Relaxed surfaces of TlSnTe2 (P-3m1)

Miller indices refer to the conventional cell with roughly a = 4.3 Å, c = 8.2 Å. A slab's termination, or an adsorbate's site, needn't be the most stable one. Unless it was free, the lattice is the bulk crystal's, which may come from another functional.

A (0001) slab (2 Sn, 4 Te and 2 Tl atoms), relaxed in r2SCAN+rVV10 with the first 3 atoms held:
8
Lattice="4.2747 0 0 -2.1373 3.702 0 0 0 28.5736" pbc="T T F"
Tl 0 0 13.12
Te 0 2.468 15.453
Sn 0 0 17.247
Te 0 2.468 7.363
Sn 0 0 9.001
Te 2.137 1.234 10.835
Te 2.137 1.234 19.248
Tl 0 0 21.258

A (0001) slab (4 Sn, 8 Te and 4 Tl atoms), relaxed in r2SCAN+rVV10:
16
Lattice="4.2747 0 0 0 7.404 0 0 0 30.9062" pbc="T T F"
Tl 0 7.357 7.526
Te 0 2.482 9.531
Te 2.137 6.152 9.592
Sn 2.137 3.62 11.308
Sn 0 0.072 11.393
Te 0 4.913 13.095
Te 2.137 1.242 13.214
Tl 2.137 3.768 15.41
Tl 0 7.338 15.497
Te 0 2.46 17.692
Te 2.137 6.193 17.811
Sn 2.137 3.63 19.514
Sn 0 0.082 19.598
Te 0 4.954 21.314
Te 2.137 1.22 21.375
Tl 2.137 3.749 23.38

A (10-12) slab (6 Sn, 12 Te and 6 Tl atoms), relaxed in r2SCAN+rVV10:
24
Lattice="4.2747 0 0 0 11.0875 0 0 0 28.7369" pbc="T T F"
Te 2.137 1.25 7.121
Tl 2.137 8.803 7.414
Te 2.137 5.378 7.73
Sn 0 3.232 7.828
Te 0 9.445 9.797
Sn 2.137 0.612 10.14
Tl 0 6.124 10.205
Te 0 2.771 10.672
Te 2.137 6.985 12.737
Sn 0 9.154 12.945
Te 2.137 0.21 13.199
Tl 2.137 3.671 13.162
Te 0 4.661 15.538
Tl 0 1.199 15.575
Sn 2.137 6.804 15.792
Te 0 8.973 16
Te 2.137 2.099 18.065
Tl 2.137 9.834 18.532
Sn 0 4.258 18.597
Te 2.137 6.513 18.94
Sn 2.137 1.638 20.908
Te 0 10.58 21.007
Tl 0 7.155 21.322
Te 0 3.621 21.616

A (11-22) slab (7 Sn, 14 Te and 7 Tl atoms), relaxed in r2SCAN+rVV10 with the first 12 atoms held:
28
Lattice="7.404 0 0 0 9.2944 0 0 0 26.8601" pbc="T T F"
Sn 3.702 2.681 10.996
Tl 0 7.328 10.996
Te 1.234 4.274 11.821
Te 2.468 0.105 12.069
Sn 0 1.698 12.894
Tl 3.702 6.345 12.894
Te 4.936 3.291 13.719
Te 6.17 8.417 13.966
Sn 3.702 0.715 14.792
Tl 0 5.362 14.792
Te 1.234 2.308 15.617
Te 2.468 7.434 15.864
Tl 0.096 0.263 7.297
Sn 3.531 4.938 7.363
Te 1.112 6.455 7.926
Te 2.567 2.265 8.144
Sn 0.036 3.835 9.167
Tl 3.647 8.414 9.167
Te 4.828 5.395 9.968
Te 6.229 1.064 10.143
Tl 3.97 4.536 16.665
Sn 7.308 9.052 16.785
Te 4.893 1.359 17.697
Te 6.588 6.081 17.876
Sn 3.262 8.491 18.376
Tl 1.557 3.22 18.713
Te 1.033 0.14 19.633
Te 4.616 6.508 19.762

A (10-10) slab (4 Sn, 8 Te and 4 Tl atoms), relaxed in r2SCAN+rVV10:
16
Lattice="4.2747 0 0 0 8.2531 0 0 0 27.9739" pbc="T T F"
Te 0 5.62 7.082
Tl 2.137 8.041 8.283
Sn 2.137 4.287 8.606
Te 0 2.243 9.54
Te 2.137 6.021 10.898
Tl 0 0.115 12.139
Sn 0 4.111 12.111
Te 2.137 2.336 13.396
Te 0 5.917 14.578
Tl 2.137 8.138 15.835
Sn 2.137 4.142 15.863
Te 0 2.233 17.076
Te 2.137 6.01 18.434
Sn 0 3.966 19.368
Tl 0 0.212 19.691
Te 2.137 2.633 20.892

A (10-13) slab (14 Sn, 28 Te and 14 Tl atoms), relaxed in r2SCAN+rVV10:
56
Lattice="4.2747 0 0 0 27.6735 0 0 0 29.8566" pbc="T T F"
Tl 0 0.464 7.192
Te 0 3.673 7.55
Te 2.137 17.415 7.721
Sn 2.137 5.493 8.66
Sn 0 19.253 8.718
Te 0 7.575 8.935
Te 2.137 21.354 8.985
Tl 0 10.916 9.487
Tl 2.137 24.718 9.495
Te 2.137 0.426 9.608
Te 0 14.315 9.724
Sn 0 2.516 10.458
Sn 2.137 16.233 10.459
Te 2.137 4.543 11.369
Te 0 18.263 11.399
Tl 2.137 7.891 11.594
Tl 0 21.662 11.623
Te 0 25.004 11.928
Te 2.137 11.236 11.962
Sn 0 13.378 12.636
Sn 2.137 27.173 12.686
Te 0 1.564 13.397
Te 2.137 15.381 13.401
Tl 0 4.935 13.932
Tl 2.137 18.783 13.967
Te 0 8.297 14.257
Te 2.137 22.114 14.261
Sn 2.137 10.355 14.928
Sn 0 24.192 14.928
Te 0 12.413 15.599
Te 2.137 26.27 15.595
Tl 2.137 1.927 15.89
Tl 0 15.776 15.925
Te 2.137 5.329 16.455
Te 0 19.147 16.459
Sn 0 7.333 17.221
Sn 2.137 21.211 17.171
Te 2.137 9.475 17.895
Te 0 23.38 17.929
Tl 0 26.722 18.234
Tl 2.137 12.82 18.263
Te 0 2.448 18.457
Te 2.137 16.167 18.487
Sn 2.137 4.478 19.397
Sn 0 18.195 19.399
Te 0 6.396 20.133
Te 2.137 20.285 20.249
Tl 0 9.795 20.369
Tl 2.137 23.666 20.361
Te 0 13.136 20.922
Te 2.137 27.031 20.872
Sn 0 1.457 21.138
Sn 2.137 15.217 21.197
Te 2.137 3.296 22.136
Te 0 17.037 22.307
Tl 0 20.247 22.665

A (10-11) slab (5 Sn, 10 Te and 5 Tl atoms), relaxed in r2SCAN+rVV10 with the first 8 atoms held:
20
Lattice="4.2747 0 0 2.1373 9.0453 0 0 0 29.9915" pbc="T T F"
Te 4.275 4.392 11.875
Sn 2.137 2.25 12.267
Te 4.275 0.108 12.658
Tl 2.137 6.015 13.955
Te 2.137 2.877 15.253
Sn 4.275 0.735 15.644
Te 4.275 7.638 16.036
Tl 4.275 4.5 17.333
Tl 4.276 0.19 7.381
Te 2.138 6.129 8.416
Sn 4.274 4.076 8.952
Te 2.139 1.624 9.26
Tl 4.275 7.552 10.553
Te 4.276 1.434 18.705
Sn 4.276 8.37 19.051
Te 2.138 6.13 19.309
Tl 2.141 3.019 20.964
Sn 2.139 6.649 22.114
Te 4.277 8.787 22.07
Te 4.276 4.812 22.98

A (01-11) slab (10 Sn, 20 Te and 10 Tl atoms), relaxed in r2SCAN+rVV10:
40
Lattice="8.5494 0 0 -2.1373 9.0453 0 0 0 31.2887" pbc="T T F"
Sn 0.012 3.374 7.532
Te -0.007 6.065 8.697
Te 4.301 6.208 8.711
Tl 2.198 8.869 8.79
Tl 6.349 8.927 8.933
Te 2.214 2.506 9.213
Te 6.366 2.451 9.22
Sn 2.226 5.183 10.52
Sn 6.34 5.16 10.549
Te 6.425 7.912 12.016
Te 2.132 7.959 11.995
Tl 2.075 1.525 12.284
Tl 6.47 1.529 12.327
Te 4.264 4.109 12.516
Te 0.023 4.186 12.493
Sn 0.021 6.846 13.913
Sn 4.259 6.82 13.913
Te 2.144 0.383 15.534
Te 6.4 0.353 15.546
Tl -0.021 3.048 15.609
Tl 4.295 3.012 15.68
Te 6.424 5.708 15.743
Te 2.131 5.678 15.755
Sn 2.117 8.26 17.376
Sn 6.428 8.286 17.376
Te 4.252 1.875 18.796
Te 0.011 1.951 18.772
Tl 2.199 4.535 19.005
Tl 6.354 4.531 18.962
Te 0.006 7.146 19.294
Te 4.262 7.194 19.273
Sn 6.484 0.901 20.74
Sn 2.048 0.878 20.769
Te 2.06 3.555 22.075
Te 6.458 3.609 22.069
Tl 4.337 6.179 22.356
Tl -0.061 6.236 22.499
Te 6.386 8.898 22.577
Te 2.144 9.041 22.592
Sn 4.263 2.686 23.757

A (20-21) slab (14 Sn, 28 Te and 14 Tl atoms), relaxed in r2SCAN+rVV10:
56
Lattice="4.2747 0 0 0 33.8324 0 0 0 27.0429" pbc="T T F"
Te 2.137 5.929 7.175
Te 0 22.961 7.294
Tl 0 33.711 7.44
Sn 0 4.051 8.01
Sn 2.137 21.248 8.418
Te 2.137 14.132 8.684
Te 0 19.15 8.835
Tl 0 7.715 8.909
Te 2.137 1.602 8.984
Tl 2.137 24.927 9.103
Te 0 31.002 9.293
Sn 0 12.452 9.832
Te 2.137 10.292 10.258
Tl 0 16.182 10.413
Sn 2.137 29.213 10.478
Te 0 4.915 10.797
Te 0 27.054 10.874
Tl 2.137 32.899 11.022
Te 2.137 22.253 11.1
Sn 2.137 2.932 11.692
Sn 0 20.071 11.742
Tl 2.137 7.235 12.115
Te 2.137 18.071 12.426
Te 0 13.459 12.525
Tl 0 24.202 12.734
Te 0 1.048 12.767
Sn 2.137 11.304 13.172
Te 2.137 30.29 13.188
Te 0 9.165 13.855
Sn 0 28.151 13.871
Te 2.137 4.575 14.276
Tl 2.137 15.253 14.309
Te 2.137 25.996 14.518
Te 0 21.384 14.617
Tl 0 32.22 14.928
Sn 2.137 19.384 15.301
Sn 0 2.691 15.351
Te 0 17.203 15.943
Tl 0 6.556 16.021
Te 2.137 0.708 16.246
Te 2.137 12.401 16.169
Sn 0 10.242 16.565
Tl 2.137 23.273 16.63
Te 0 29.163 16.785
Sn 2.137 27.003 17.211
Te 2.137 8.453 17.749
Tl 0 14.528 17.94
Te 0 4.021 18.059
Tl 2.137 31.74 18.134
Te 2.137 20.305 18.208
Te 0 25.323 18.358
Sn 0 18.207 18.625
Sn 2.137 1.571 19.033
Tl 2.137 5.744 19.603
Te 2.137 16.494 19.749
Te 0 33.526 19.868

A (01-12) slab (12 Sn, 24 Te and 12 Tl atoms), relaxed in r2SCAN+rVV10:
48
Lattice="8.5494 0 0 0 11.0875 0 0 0 30.9337" pbc="T T F"
Sn 8.49 2.88 7.514
Tl 6.168 8.26 7.487
Te 4.35 5.75 7.949
Te 8.534 5.777 7.979
Te 2.156 2.425 9.35
Te 6.376 2.357 9.471
Tl 4.242 10.941 9.851
Sn 6.365 5.304 10.008
Sn 2.229 5.411 9.956
Tl 0.007 11.056 10.002
Te 2.134 8.342 10.629
Te 6.442 8.314 10.695
Te 4.268 4.922 12.184
Te 0.036 4.951 12.18
Tl 2.114 2.397 12.638
Tl 6.461 2.417 12.734
Sn 4.25 7.936 12.727
Sn 0.069 7.922 12.753
Te 4.295 10.932 13.244
Te 0.015 10.929 13.302
Te 2.164 7.462 14.902
Te 6.422 7.464 14.854
Tl 0.012 4.944 15.467
Tl 4.306 4.944 15.467
Sn 2.176 10.488 15.467
Sn 6.409 10.488 15.467
Te 2.164 2.426 16.031
Te 6.422 2.424 16.08
Te 0.015 10.047 17.632
Te 4.295 10.044 17.69
Sn 0.069 1.966 18.181
Sn 4.25 1.953 18.207
Tl 6.461 7.472 18.2
Tl 2.114 7.492 18.295
Te 4.268 4.966 18.75
Te 0.036 4.937 18.754
Te 6.442 1.575 20.238
Te 2.134 1.546 20.304
Sn 6.365 4.584 20.925
Tl 0.007 9.92 20.931
Sn 2.229 4.477 20.977
Tl 4.242 10.035 21.082
Te 6.376 7.531 21.462
Te 2.156 7.464 21.584
Te 4.35 4.138 22.985
Te 8.534 4.111 22.955
Tl 6.168 1.628 23.447
Sn 8.49 7.008 23.42
